Relaxed structures: amorphous SiO2/HfO2 with an oxide layer of 75% Ho and 25% W

Each slab has the added oxide between SiO2 below and HfO2 above. Learned potentials melted, quenched and relaxed it. DFT then relaxed only its middle, for up to 12 steps.

A slab (Hf24Ho6O111Si24W2), relaxed in r2SCAN:
167
Lattice="10.5 0 0 0 10.5 0 0 0 29" pbc="T T F"
O 5.556 5.339 5.009
O 2.915 6.08 5.036
O 3.831 10.454 5.048
O 4.749 7.971 5.129
O 6.627 9.704 5.152
O 1.243 9.675 5.283
Si 4.431 6.442 5.514
O 7.293 3.114 5.561
O 9.223 9.119 5.551
Si 5.069 9.499 5.588
O 1.045 4.351 5.67
O 0.517 7.113 5.668
Si 2.395 0.167 5.846
O 1.891 1.73 5.901
Si 1.555 5.878 5.925
O 9.864 2.401 5.972
Si 6.113 4.17 6.007
Si 0.204 8.68 6.059
Si 7.862 9.688 6.229
Si 0.844 2.901 6.406
Si 8.362 2.306 6.538
O 4.822 3.277 6.479
O 8.015 0.734 6.717
O 4.457 6.346 7.128
O 5.171 9.845 7.187
O 6.718 4.893 7.346
O 2.683 10.059 7.333
O 7.599 8.615 7.444
O 1.917 5.953 7.506
O 0.293 8.938 7.666
O 8.348 3.036 8.009
O 0.941 3.118 8.019
Si 4.509 2.993 8.059
Si 3.371 5.82 8.191
Si 4.021 10.445 8.169
O 3.85 1.557 8.258
Si 7.117 3.914 8.59
O 3.652 4.265 8.608
O 5.888 2.912 8.882
Si 7.379 8.385 9.023
Si 10.43 8.614 9.22
O 6.415 7.119 9.359
Si 0.824 3.647 9.539
O 3.748 6.697 9.517
O 8.907 8.183 9.54
O 4.052 9.774 9.588
O 10.072 4.729 9.805
O 6.699 9.631 9.783
O 0.753 7.368 9.935
O 0.28 10.038 9.898
O 7.462 4.584 10.033
O 0.927 2.241 10.331
O 1.819 4.794 10.261
Si 5.137 6.854 10.358
Si 0.56 5.84 10.574
Si 5.303 9.719 10.638
Si 0.434 0.779 10.914
O 5.402 5.513 11.243
O 5.019 8.208 11.287
O 5.324 0.519 11.479
Si 6.777 4.625 11.525
O 9.45 1.076 11.59
O 1.517 0.159 12.021
O 6.792 3.161 12.191
O 0.298 6.126 12.153
O 7.536 5.667 12.632
O 9.191 8.66 12.847
O 7.502 0.261 13.004
O 9.511 3.486 13.015
Ho 0.693 8.255 12.979
Ho 5.565 1.586 13.235
W 8.823 1.86 13.206
O 3.83 0.13 13.495
Si 2.235 0.394 13.521
O 6.639 8.192 13.489
Si 7.931 9.288 13.573
O 4.199 3.258 13.703
O 1.935 1.941 13.932
Si 6.861 6.553 13.86
Ho 9.95 5.434 14.094
O 10.017 1.135 14.265
O 1.583 4.566 14.395
O 1.603 9.714 14.399
O 5.469 6.075 14.48
O 7.644 2.138 14.703
Ho 4.754 9.018 14.717
W 2.843 3.423 14.849
O 0.595 7.17 14.794
O 8.131 6.601 14.93
O 8.058 9.49 15.197
O 5.674 0.384 15.324
O 3.279 7.675 15.501
Hf 0.137 2.327 16.031
O 9.796 4.139 16.015
O 3.873 4.304 16.198
Hf 7.324 0.804 16.281
O 2.131 2.419 16.301
Hf 4.587 6.334 16.395
O 5.952 7.877 16.42
Hf 1.452 7.749 16.565
Hf 8.044 7.864 16.585
O 9.391 0.989 16.754
O 9.943 8.387 16.98
O 6.661 2.126 17.639
O 1.664 9.516 17.631
O 0.768 6.107 17.697
O 5.689 5.367 17.801
O 3.128 6.83 17.837
O 7.545 9.617 17.771
O 8.381 6.305 17.929
O 0.271 2.794 18.014
Hf 9.885 4.713 18.03
Ho 4.703 3.289 18.146
Ho 9.979 10.143 18.323
O 3.289 1.52 18.802
O 4.386 9.387 18.866
O 3.064 4.215 19.189
O 8.41 4.134 19.253
Hf 6.953 5.71 19.283
Hf 2.053 6.034 19.335
Hf 6.247 9.526 19.317
Hf 1.796 2.586 19.393
Hf 2.535 9.771 19.369
Hf 7.559 2.27 19.508
O 8.745 0.807 19.616
O 0.995 0.654 19.84
O 0.62 4.521 19.827
O 5.963 4.012 19.91
O 6.275 7.586 19.867
O 1.356 7.911 19.854
O 6.007 0.901 19.955
O 2.057 2.506 21.528
O 7.307 2.506 21.526
O 2.058 6.007 21.53
O 7.308 6.008 21.528
O 2.061 9.501 21.532
O 7.309 9.504 21.529
O 4.78 2.514 21.722
O 10.03 2.505 21.72
O 4.779 6.017 21.724
O 10.031 6.01 21.724
O 4.78 9.512 21.723
O 10.032 9.506 21.723
Hf 0.646 0.757 22.011
Hf 5.896 0.762 22.009
Hf 0.645 4.258 22.01
Hf 5.895 4.265 22.01
Hf 0.649 7.758 22.015
Hf 5.898 7.763 22.012
Hf 3.31 2.513 23.112
Hf 8.558 2.506 23.11
Hf 3.31 6.013 23.116
Hf 8.56 6.007 23.113
Hf 3.313 9.511 23.117
Hf 8.561 9.506 23.113
O 2.014 0.763 23.485
O 4.456 0.764 23.534
O 7.263 0.761 23.484
O 9.705 0.756 23.535
O 2.014 4.263 23.486
O 4.456 4.264 23.536
O 7.264 4.261 23.484
O 9.705 4.255 23.534
O 2.019 7.757 23.491
O 4.462 7.765 23.543
O 7.268 7.758 23.486
O 9.71 7.758 23.541

A slab (Hf24Ho6O111Si24W2), relaxed in r2SCAN:
167
Lattice="10.5 0 0 0 10.5 0 0 0 29" pbc="T T F"
O 7.792 6.409 5.01
O 9.318 0.576 5.124
O 5.131 6.697 5.118
O 0.735 9.336 5.148
O 4.4 3.028 5.2
O 6.5 4.325 5.163
O 9.634 3.344 5.294
O 7.236 1.981 5.449
O 1.735 3.892 5.385
O 2.828 7.731 5.407
O 10.344 5.91 5.501
Si 6.416 5.857 5.585
Si 8.843 1.992 5.784
Si 5.953 2.95 5.765
O 9.013 8.357 5.764
Si 0.259 4.372 5.905
Si 9.833 9.723 5.86
Si 9.035 6.769 5.966
Si 2.049 9.017 6.005
Si 3.193 3.701 6.114
O 2.794 10.474 6.113
Si 3.943 6.858 6.221
O 3.531 5.275 6.595
O 3.059 2.506 7.236
O 6.294 5.914 7.214
O 9.304 1.963 7.353
O 5.747 2.725 7.354
Si 2.815 0.906 7.465
O 0.318 4.396 7.532
O 8.743 6.346 7.538
O 4.352 7.884 7.457
O 1.593 8.544 7.488
O 9.842 10.011 7.46
Si 10.226 0.905 8.187
O 1.346 0.961 8.156
Si 7.461 5.685 8.316
O 3.918 0.04 8.351
O 7.516 4.09 8.633
Si 4.25 8.944 8.717
Si 6.341 2.955 8.814
Si 0.747 4.883 9.036
O 1.025 6.481 8.981
Si 1.54 7.994 9.002
O 7.126 1.598 9.219
O 7.043 6.585 9.56
O 3.05 8.269 9.597
O 5.617 9.026 9.616
O 9.682 0.934 9.711
O 2.002 4.175 9.671
O 5.265 3.341 9.884
O 0.565 8.81 9.991
O 9.936 4.619 10.079
Si 8.216 1.226 10.316
Ho 3.748 4.341 10.9
O 7.597 10.391 11.028
Si 6.625 6.38 11.1
Si 6.259 9.419 11.064
Si 8.937 4.186 11.238
O 8.517 2.581 11.283
O 5.184 5.932 11.504
O 7.795 5.295 11.566
Si 0.815 9.173 11.554
O 6.946 7.952 11.713
O 1.733 10.44 11.781
O 5.188 10.075 12.023
O 3.395 2.896 12.297
O 1.505 7.791 12.257
O 9.89 9.249 12.314
Ho 3.497 0.871 12.467
O 9.617 4.206 12.806
O 7.262 1.631 13.376
Ho 8.496 8.316 13.375
Si 1.315 7.368 13.78
O 10.44 6.431 13.892
Ho 9.244 2.21 13.982
Si 9.382 5.244 14.066
O 8.018 6.115 14.229
O 2.638 0.269 14.438
O 7.162 9.65 14.351
O 2.522 6.621 14.464
O 0.825 8.682 14.633
O 10.48 0.707 14.675
O 4.909 1.503 14.692
W 6.635 0.787 14.827
Si 1.187 10.222 14.981
O 9.388 4.157 15.283
O 7.917 1.61 15.804
O 5.539 7.414 15.796
Ho 3.848 6.221 15.972
Hf 7.283 6.726 16.046
Hf 3.576 0.938 16.142
O 5.437 4.39 16.099
O 8.729 8.101 16.061
O 2.497 2.545 16.487
O 5.65 10.424 16.465
O 1.699 10.16 16.552
Ho 9.118 3.8 17.509
O 7.354 5.264 17.462
O 0.474 5.011 17.64
O 4.558 2.304 17.78
W 5.555 3.866 17.777
O 3.675 4.878 17.804
O 3.571 7.623 17.803
O 0.364 7.673 17.948
O 0.242 2.441 17.963
Hf 1.9 3.68 18.038
O 7.118 7.697 17.974
Hf 9.031 8.726 17.956
O 3.693 10.24 17.955
O 7.093 2.819 18.068
Hf 5.595 9.182 18.071
Hf 1.888 9.074 18.312
O 7.604 10.177 18.362
O 10.386 10.087 18.525
O 5.588 5.064 19.276
O 9.028 5.13 19.427
Hf 0.301 6.221 19.364
Hf 7.329 6.287 19.441
Hf 3.7 6.355 19.427
Hf 3.837 1.099 19.516
Hf 0.362 1.218 19.489
Hf 7.132 1.284 19.486
O 2.01 5.164 19.669
O 5.502 10.416 19.655
O 2.154 2.481 19.774
O 8.956 7.685 19.822
O 2.054 10.479 19.767
O 8.983 2.029 19.933
O 5.436 7.599 19.89
O 2.059 7.694 19.935
O 5.466 2.421 20.035
O 0.258 1.224 21.587
O 3.755 1.225 21.587
O 7.256 1.226 21.589
O 0.258 6.475 21.579
O 3.758 6.476 21.579
O 7.259 6.476 21.581
O 0.258 3.751 21.777
O 3.754 3.751 21.774
O 7.256 3.752 21.777
O 0.257 9.002 21.777
O 3.762 9.004 21.776
O 7.261 9.005 21.773
Hf 2.006 2.634 22.069
Hf 5.505 2.636 22.067
Hf 9.006 2.636 22.068
Hf 2.01 7.888 22.06
Hf 5.511 7.888 22.06
Hf 9.008 7.887 22.063
Hf 0.259 5.223 23.165
Hf 3.757 5.224 23.163
Hf 7.257 5.224 23.165
Hf 0.258 10.471 23.171
Hf 3.76 10.471 23.17
Hf 7.259 10.472 23.171
O 2.005 1.264 23.545
O 5.503 1.268 23.543
O 9.009 1.266 23.543
O 2.006 6.516 23.532
O 5.508 6.519 23.534
O 9.01 6.517 23.537
O 2.008 4.074 23.594
O 5.505 4.078 23.589
O 9.006 4.076 23.592
O 2.01 9.322 23.59
O 5.513 9.325 23.592
O 9.006 9.323 23.595

A slab (Hf24Ho6O111Si24W2), relaxed in r2SCAN:
167
Lattice="10.5 0 0 0 10.5 0 0 0 30" pbc="T T F"
O 3.676 7.601 5.421
O 5.307 5.463 5.636
O 3.082 10.198 5.555
O 2.122 2.226 5.718
O 2.661 4.949 5.712
O 0.123 4.007 5.913
O 5.762 9.239 5.928
Si 3.829 6.07 6.018
O 0.396 0.261 6.146
Si 4.127 9.036 6.1
O 7.866 4.524 6.17
O 7.292 7.121 6.161
O 8.358 9.813 6.225
Si 1.979 0.696 6.294
O 8.884 2.026 6.271
Si 1.704 3.715 6.274
Si 6.698 5.622 6.517
Si 9.169 3.607 6.595
Si 7.172 8.71 6.594
Si 9.377 0.523 6.723
O 3.804 6.419 7.601
O 4.008 9.13 7.717
O 2.336 0.606 7.888
O 1.901 3.538 7.877
O 6.119 5.39 8.069
O 9.402 3.874 8.18
O 7.287 8.563 8.228
O 9.405 0.626 8.35
O 8.967 6.445 8.464
Si 3.455 10.267 8.712
Si 4.685 5.792 8.792
Si 9.754 5.168 9.085
O 0.86 5.498 9.137
Si 8.414 7.812 9.138
O 4.608 0.813 9.235
Si 2.048 4.354 9.26
O 9.706 8.735 9.28
O 3.619 4.751 9.436
Si 9.658 10.295 9.701
O 5.067 6.849 9.932
O 2.852 9.566 10.022
O 0.596 0.102 10.254
O 1.752 3.584 10.644
O 9.265 4.841 10.567
O 7.821 7.523 10.626
Si 4.954 1.204 10.828
O 8.65 0.01 10.94
O 6.512 1.707 10.995
Si 1.844 10.175 11.141
O 4.191 2.611 11.324
Si 4.874 6.405 11.471
O 5.461 4.911 11.63
O 10.242 2.533 11.679
O 2.119 1.127 11.81
O 4.689 10.477 11.831
Si 1.376 2.55 11.863
Si 9.401 3.9 11.858
O 3.403 6.73 11.98
Si 7.439 7.64 12.182
O 7.938 3.526 12.329
O 5.807 7.462 12.345
O 1.911 9.08 12.315
Si 4.762 3.671 12.428
Si 7.037 2.204 12.454
Si 8.676 10.354 12.574
O 7.759 9.039 12.87
O 10.131 4.864 12.967
Ho 3.978 8.868 13.028
O 8.112 6.49 13.073
O 7.824 1.062 13.237
Ho 1.92 5.65 13.227
O 5.777 2.755 13.327
O 1.688 3.209 13.278
O 10.085 10.237 13.278
O 3.829 4.392 13.518
O 0.164 7.117 13.849
Si 9.435 6.066 13.893
Ho 0.984 9.097 14.33
O 2.903 7.219 14.548
O 3.041 9.968 14.661
Ho 2.929 3.197 15.103
O 1.697 4.948 15.391
O 9.116 5.534 15.359
O 5.814 10.346 15.825
O 8.582 0.74 16.326
O 0.309 2.629 16.297
Hf 2.964 6.379 16.297
O 0.841 10.174 16.378
O 4.07 4.627 16.529
Ho 3.612 10.245 16.611
O 3.733 1.953 16.774
Ho 10.494 4.959 16.77
W 7.125 10.468 16.988
O 1.094 7.01 17.059
O 3.876 7.96 17.176
O 7.826 8.81 17.225
W 0.125 1.138 17.28
O 6.655 1.404 18.144
Hf 4.102 3.343 18.17
O 1.541 1.389 18.312
O 2.471 4.436 18.524
O 9.068 4.572 18.5
O 9.936 10.038 18.523
O 9.438 1.919 18.607
Hf 0.805 8.416 18.556
O 2.591 9.637 18.637
O 5.852 9.621 18.647
O 5.988 4.044 18.696
O 5.954 7.038 18.808
Hf 7.76 3.034 19.014
O 9.641 7.319 19.157
Hf 7.63 8.118 19.171
Hf 4.153 8.162 19.188
O 2.163 7.246 19.494
O 4.173 1.548 19.675
Hf 2.35 0.504 20.207
Hf 5.881 0.495 20.172
Hf 5.909 5.531 20.229
Hf 9.353 5.575 20.235
Hf 9.609 0.565 20.3
Hf 2.543 5.426 20.267
O 7.651 1.595 20.472
O 4.207 4.206 20.642
O 4.264 6.687 20.561
O 7.641 6.681 20.59
O 0.742 9.492 20.618
O 7.714 9.527 20.582
O 0.736 1.573 20.695
O 7.747 4.209 20.692
O 0.657 4.755 20.684
O 4.244 9.61 20.705
O 2.455 0.174 22.346
O 5.955 0.176 22.34
O 9.446 0.176 22.342
O 2.457 5.425 22.35
O 5.96 5.428 22.352
O 9.449 5.426 22.354
O 2.46 2.897 22.539
O 5.957 2.899 22.544
O 9.455 2.9 22.542
O 2.458 8.146 22.541
O 5.961 8.146 22.545
O 9.457 8.146 22.541
Hf 0.708 4.013 22.831
Hf 4.208 4.013 22.832
Hf 7.706 4.016 22.835
Hf 0.707 9.261 22.827
Hf 4.21 9.26 22.825
Hf 7.708 9.262 22.826
Hf 2.458 1.424 23.929
Hf 5.956 1.422 23.928
Hf 9.454 1.425 23.928
Hf 2.459 6.676 23.933
Hf 5.96 6.675 23.938
Hf 9.457 6.676 23.938
O 0.7 0.129 24.298
O 4.21 0.126 24.299
O 7.703 0.129 24.3
O 0.709 5.379 24.305
O 4.208 5.378 24.307
O 7.705 5.379 24.316
O 0.708 2.569 24.351
O 4.205 2.568 24.358
O 7.706 2.571 24.358
O 0.708 7.822 24.356
O 4.209 7.821 24.356
O 7.711 7.824 24.36

A slab (Hf24Ho6O111Si24W2), relaxed in r2SCAN:
167
Lattice="10.5 0 0 0 10.5 0 0 0 30" pbc="T T F"
O 2.317 4.683 5.378
O 10.159 4.002 5.541
O 4.77 3.497 5.572
O 4.715 6.122 5.649
O 7.372 3.883 5.931
Si 3.841 4.795 5.971
O 1.594 2.268 6.152
Si 1.159 3.825 6.167
O 6.919 7.622 6.183
O 6.469 1.469 6.404
O 2.811 0.039 6.525
Si 6.066 3.047 6.455
Si 8.874 3.632 6.492
O 8.157 9.908 6.525
Si 5.41 7.195 6.659
O 4.389 8.449 6.727
O 8.982 2.022 6.786
O 9.612 7.793 6.939
Si 7.846 0.887 7.082
Si 8.081 8.376 7.066
Si 2.26 1.358 7.301
Si 3.17 9.232 7.418
O 3.602 4.779 7.57
O 1.856 8.238 7.585
O 1.033 4.197 7.754
O 8.996 4.578 7.815
O 5.712 3.369 8.027
O 3.384 2.216 8.113
Si 0.318 7.854 8.06
O 5.585 6.609 8.174
O 1.217 0.791 8.404
Si 4.162 3.597 8.512
O 7.567 8.204 8.626
O 7.768 0.681 8.667
Si 10.361 4.846 8.668
O 0.245 6.421 8.834
O 3.718 9.927 8.794
O 10.392 9.069 9.036
Si 6.299 7.427 9.372
Si 0.475 0.007 9.586
O 10.163 3.957 10.019
O 4.264 4.192 10
O 5.694 0.835 10.069
O 5.51 8.632 10.087
Si 4.733 10.038 10.058
Si 7.333 0.889 10.215
O 10.093 1.204 10.205
O 6.233 6.231 10.48
O 7.913 2.398 10.591
Si 9.517 2.626 10.728
O 1.397 10.024 10.825
Si 5.145 5.119 11.025
O 7.824 10.303 11.282
O 3.941 10.186 11.47
O 6.084 4.145 11.873
O 3.966 5.808 11.928
Si 2.405 10.464 11.972
O 9.927 2.811 12.301
O 2.443 1.464 12.535
Ho 8.271 9.527 13.232
O 1.932 6.97 13.288
O 2.408 9.515 13.282
Si 6.176 3.674 13.41
Si 3.386 6.265 13.367
O 7.179 7.558 13.427
O 5.134 2.544 13.713
Si 9.109 2.504 13.702
O 7.692 3.231 13.746
O 9.101 0.892 13.893
Ho 4.395 0.622 13.962
O 4.447 7.317 14.021
O 10.414 8.689 13.96
Ho 1.643 2.659 14.124
Si 1.484 8.376 14.067
O 5.938 5.091 14.241
O 6.452 10.429 14.244
O 3.233 4.916 14.35
W 6.25 6.872 14.729
O 0.862 0.633 14.783
O 10.087 3.16 14.82
O 3.09 1.942 15.398
O 2.165 8.312 15.554
O 8.449 9.226 15.699
W 9.987 0.235 15.841
O 7.556 6.304 15.845
Si 3.606 4.912 15.993
O 5.907 8.285 15.987
O 4.38 10.297 16.032
O 8.408 1.205 16.248
Hf 6.706 10.351 16.23
O 4.491 6.279 16.36
O 2.152 4.973 16.644
Hf 3.863 8.358 16.626
O 4.564 3.802 16.655
O 10.008 5.725 16.719
O 0.257 1.424 17.04
Ho 9.387 3.317 17
Hf 9.056 7.481 16.99
O 10.476 9.298 16.993
O 5.91 1.527 17.151
Hf 3.878 1.682 17.169
O 7.51 3.79 17.748
Ho 6.077 5.302 17.782
Hf 0.983 5.65 18.077
O 7.559 7.126 18.203
O 2.528 7.365 18.27
O 2.422 0.074 18.391
O 2.747 2.849 18.422
O 4.583 9.129 18.355
O 7.319 10.006 18.389
O 0.233 3.945 18.645
O 10.381 7.351 18.637
Hf 1.09 8.997 18.752
O 8.878 1.818 18.919
Hf 6.781 2.273 18.877
Ho 0.787 1.84 19.123
O 5.243 6.577 19.312
Hf 6.324 8.383 19.261
O 5.524 3.84 19.45
O 4.756 1.419 19.465
O 10.468 10.283 19.743
Hf 8.512 0.063 20.097
Hf 3.7 3.287 20.109
Hf 3.714 10.35 20.131
Hf 3.564 7.099 20.16
O 2.716 5.195 20.302
O 2.225 8.739 20.514
O 7.203 1.476 20.7
O 2.408 1.649 20.684
O 4.848 8.735 20.724
O 7.618 8.815 20.67
O 3.507 3.438 22.285
O 8.758 3.435 22.289
O 3.502 6.945 22.283
O 8.755 6.934 22.288
O 3.509 10.436 22.281
O 8.76 10.43 22.289
O 0.982 3.438 22.477
O 6.234 3.437 22.483
O 0.978 6.939 22.477
O 6.229 6.936 22.48
O 0.983 10.437 22.476
O 6.234 10.436 22.482
Hf 2.099 1.687 22.766
Hf 7.349 1.685 22.775
Hf 2.096 5.19 22.768
Hf 7.346 5.188 22.773
Hf 2.098 8.688 22.765
Hf 7.348 8.686 22.773
Hf 4.762 3.436 23.869
Hf 10.014 3.435 23.87
Hf 4.759 6.938 23.868
Hf 10.012 6.936 23.869
Hf 4.762 10.435 23.867
Hf 10.017 10.433 23.869
O 3.47 1.689 24.238
O 8.723 1.688 24.244
O 3.467 5.192 24.239
O 8.72 5.188 24.243
O 3.469 8.692 24.239
O 8.72 8.685 24.245
O 0.663 1.685 24.29
O 5.911 1.685 24.295
O 0.661 5.187 24.292
O 5.907 5.187 24.295
O 0.663 8.687 24.292
O 5.91 8.684 24.295

A slab (Hf24Ho6O111Si24W2), relaxed in r2SCAN:
167
Lattice="10.5 0 0 0 10.5 0 0 0 30" pbc="T T F"
O 1.498 8.148 5.356
O 4.139 8.991 5.485
O 9.318 9.075 5.457
O 6.758 9.815 5.725
O 3.448 6.298 5.776
Si 2.994 7.885 5.959
Si 0.307 8.926 6.147
O 0.81 10.486 6.25
Si 5.265 9.789 6.411
Si 8.231 9.89 6.384
O 5.073 0.924 6.586
O 8.931 0.849 6.775
O 4.364 3.748 6.816
O 0.397 2.699 7.028
Si 3.603 5.219 7.036
Si 0.012 1.104 7.138
Si 4.455 2.186 7.423
O 2.082 4.79 7.467
O 2.952 1.601 7.621
O 2.825 8.132 7.566
O 10.45 8.149 7.565
O 5.263 8.869 7.789
O 8.076 9.159 7.817
Si 1.056 3.74 8.137
O 4.382 6.175 8.144
O 8.307 6.559 8.236
Si 4.171 7.804 8.425
Si 9.045 8.014 8.395
O 0.596 0.721 8.636
O 5.297 2.321 8.822
O 6.665 4.502 8.937
O 10.365 4.466 8.943
Si 2.056 1.378 8.954
O 1.825 2.938 9.351
Si 7.571 5.761 9.475
Si 6.142 3.215 9.862
O 3.967 8.264 9.931
O 9.259 8.271 9.939
O 2.846 0.504 10.015
O 6.576 6.721 10.359
Si 10.166 4.686 10.547
O 7.317 2.336 10.582
O 8.651 5.257 10.601
O 5.098 3.676 11.052
O 8.135 10.347 11.154
O 10.385 3.308 11.305
O 0.651 5.778 11.289
Si 9.001 8.982 11.358
Si 3.822 8.314 11.526
Si 2.556 0.582 11.602
Si 7.723 1.289 11.805
O 1.008 0.942 11.861
O 2.954 7.02 11.878
Si 6.581 7.199 11.919
O 2.76 4.429 12.117
O 3.123 9.658 12.137
O 3.41 1.844 12.165
Si 3.99 3.372 12.181
O 8 7.939 12.219
O 5.308 8.185 12.158
O 10.351 8.855 12.164
Si 1.965 5.829 12.262
Si 0.077 2.174 12.446
O 9.049 1.684 12.667
O 6.488 1.242 12.852
O 6.38 6.011 13.002
O 0.82 2.733 13.741
O 4.447 3.428 13.744
Ho 10.004 7.46 13.743
O 1.456 6.202 13.767
O 7.18 3.677 14.108
Si 7.23 5.268 14.22
O 8.656 5.948 14.302
Hf 5.961 2.191 14.524
O 6.818 9.204 14.477
O 9.482 9.562 14.541
Ho 2.52 2.829 14.908
O 3.427 7.756 15.158
O 4.14 1.241 15.393
O 6.325 5.679 15.572
Ho 5.62 7.826 15.642
W 8.092 9.839 15.559
O 7.21 0.992 15.78
W 2.114 6.656 15.781
O 0.5 7.418 15.778
O 2.471 4.876 15.89
O 1.415 1.302 16.24
O 5.713 3.112 16.523
O 7.924 8.41 16.687
Ho 3.2 10.384 16.71
O 9.511 0.094 16.993
Si 10.493 1.399 17.043
O 9.629 2.765 16.969
O 5.287 9.572 17.023
Hf 5.783 4.859 17.388
O 2.412 7.142 17.521
O 5.391 6.881 17.612
Ho 5.921 1.249 17.683
O 3.585 1.326 18.314
O 0.57 1.677 18.625
O 3.992 4.285 18.627
O 7.42 4.691 18.555
Ho 9.202 8.708 18.551
O 0.763 9.644 18.743
O 7.612 2.016 18.791
O 0.7 4.189 18.849
O 7.257 9.965 18.784
Hf 9.162 3.19 18.894
Hf 5.848 8.411 18.938
O 3.781 9.173 18.98
Hf 2.345 2.893 19.084
Hf 1.999 8.162 19.281
O 0.126 7.13 19.366
O 7.682 7.417 19.464
O 5.58 1.347 20.082
O 5.412 6.755 20.199
Hf 3.962 0.244 20.338
Hf 0.624 5.499 20.331
Hf 7.275 5.695 20.349
Hf 0.466 0.419 20.36
Hf 7.537 0.665 20.365
Hf 4.067 5.339 20.394
O 9.369 1.81 20.512
O 2.422 6.606 20.453
O 2.283 1.537 20.552
O 9.173 4.665 20.626
O 9.249 9.71 20.684
O 2.317 4.118 20.803
O 5.653 9.429 20.835
O 5.775 4.322 20.889
O 2.107 9.483 20.904
O 0.478 0.203 22.482
O 3.963 0.196 22.477
O 7.483 0.198 22.481
O 3.979 5.448 22.48
O 0.479 5.452 22.477
O 7.461 5.451 22.482
O 0.473 2.929 22.679
O 3.972 2.919 22.663
O 7.467 2.925 22.669
O 0.478 8.175 22.669
O 3.976 8.171 22.671
O 7.479 8.175 22.679
Hf 2.226 4.043 22.96
Hf 5.718 4.045 22.964
Hf 9.22 4.04 22.962
Hf 2.227 9.293 22.962
Hf 5.726 9.286 22.961
Hf 9.229 9.294 22.968
Hf 0.474 1.457 24.066
Hf 3.97 1.456 24.058
Hf 7.471 1.459 24.06
Hf 0.478 6.709 24.06
Hf 3.975 6.705 24.064
Hf 7.474 6.704 24.066
O 2.222 0.165 24.438
O 5.72 0.164 24.424
O 9.228 0.166 24.439
O 2.227 5.415 24.432
O 5.72 5.413 24.442
O 9.223 5.415 24.428
O 2.227 2.607 24.488
O 5.718 2.605 24.488
O 9.216 2.606 24.488
O 2.225 7.857 24.49
O 5.724 7.855 24.491
O 9.23 7.855 24.491
